Relaxed point defects in Ta5Au (Cmmm)

Each is one defect in a periodic cell, named by the atoms that it adds and removes. Nearby atoms may have rearranged, and its site needn't be the most stable one. Unless it was free, the lattice is the bulk crystal's, which may come from another functional.

Nb in place of one Ta atom (Au8NbTa39), relaxed in r2SCAN:
48
Lattice="-5.1613 -6.7222 -4.6106 -5.1613 6.7222 -4.6106 13.7634 0 0" pbc="T T T"
Ta -0.01 0 -9.215
Ta -6.876 -2.251 -6.915
Ta -3.446 -2.247 -6.917
Ta -0.003 -2.244 -6.914
Ta 3.443 -2.229 -6.913
Au -5.171 0 -6.92
Au -1.725 0 -6.913
Au 1.696 0 -6.902
Au 5.198 0 -6.912
Ta -3.446 2.247 -6.917
Ta -0.003 2.244 -6.914
Ta 3.443 2.229 -6.913
Ta -6.876 2.251 -6.915
Ta -3.437 -4.499 -4.612
Ta 0.001 -4.486 -4.612
Ta 3.44 -4.486 -4.609
Ta 6.878 -4.499 -4.609
Ta -5.161 -2.242 -4.611
Ta -1.726 -2.232 -4.611
Ta 1.72 -2.228 -4.611
Ta 5.167 -2.232 -4.61
Ta -3.452 0 -4.618
Ta -0.012 0 -4.598
Ta 3.453 0 -4.624
Ta 6.893 0 -4.603
Ta -5.161 2.242 -4.611
Ta -1.726 2.232 -4.611
Ta 1.72 2.228 -4.611
Ta 5.167 2.232 -4.61
Ta -3.437 4.499 -4.612
Ta 0.001 4.486 -4.612
Ta 3.44 4.486 -4.609
Ta 6.878 4.499 -4.609
Ta 10.317 -2.251 -2.306
Ta -0.002 -2.229 -2.308
Ta 3.444 -2.244 -2.307
Ta 6.886 -2.247 -2.304
Au -1.757 0 -2.31
Au 1.745 0 -2.319
Au 5.166 0 -2.308
Au 8.612 0 -2.301
Ta -0.002 2.229 -2.308
Ta 3.444 2.244 -2.307
Ta 6.886 2.247 -2.304
Ta 10.317 2.251 -2.306
Nb 0 0 0
Ta 3.45 0 -0.006
Ta 6.882 0 0

Nb in place of one Au atom (Au7NbTa40), relaxed in r2SCAN:
48
Lattice="-5.1613 -6.7222 -4.6106 -5.1613 6.7222 -4.6106 13.7634 0 0" pbc="T T T"
Ta -3.46 0 -9.185
Ta 0.018 0 -9.217
Ta -6.957 -2.274 -6.924
Ta 3.516 -2.274 -6.908
Ta -3.481 -2.192 -6.907
Ta 0.04 -2.192 -6.924
Au -5.336 0 -6.917
Au -1.72 0 -6.916
Au 1.895 0 -6.915
Nb 5.161 0 -6.916
Ta -3.481 2.192 -6.907
Ta 0.04 2.192 -6.924
Ta -6.957 2.274 -6.924
Ta 3.516 2.274 -6.908
Ta -0.013 -4.472 -4.615
Ta 3.431 -4.532 -4.591
Ta 6.912 -4.51 -4.615
Ta -3.445 -4.428 -4.635
Ta 5.165 -2.294 -4.586
Ta -1.71 -2.191 -4.63
Ta 1.734 -2.25 -4.606
Ta 8.572 -2.212 -4.606
Ta -3.458 0 -4.615
Ta 0.019 0 -4.647
Ta 3.508 0 -4.588
Ta 6.812 0 -4.593
Ta -1.71 2.191 -4.63
Ta 1.734 2.25 -4.606
Ta 8.572 2.212 -4.606
Ta 5.165 2.294 -4.586
Ta -3.445 4.428 -4.635
Ta -0.013 4.472 -4.615
Ta 3.431 4.532 -4.591
Ta 6.912 4.51 -4.615
Ta 0.008 -2.274 -2.323
Ta 3.441 -2.288 -2.305
Ta 6.874 -2.274 -2.288
Ta 10.323 -2.161 -2.305
Au -1.625 0 -2.308
Au 1.731 0 -2.348
Au 5.15 0 -2.263
Au 8.506 0 -2.303
Ta 10.323 2.161 -2.305
Ta 0.008 2.274 -2.323
Ta 3.441 2.288 -2.305
Ta 6.874 2.274 -2.288
Ta 0.07 0 -0.018
Ta 3.374 0 -0.022
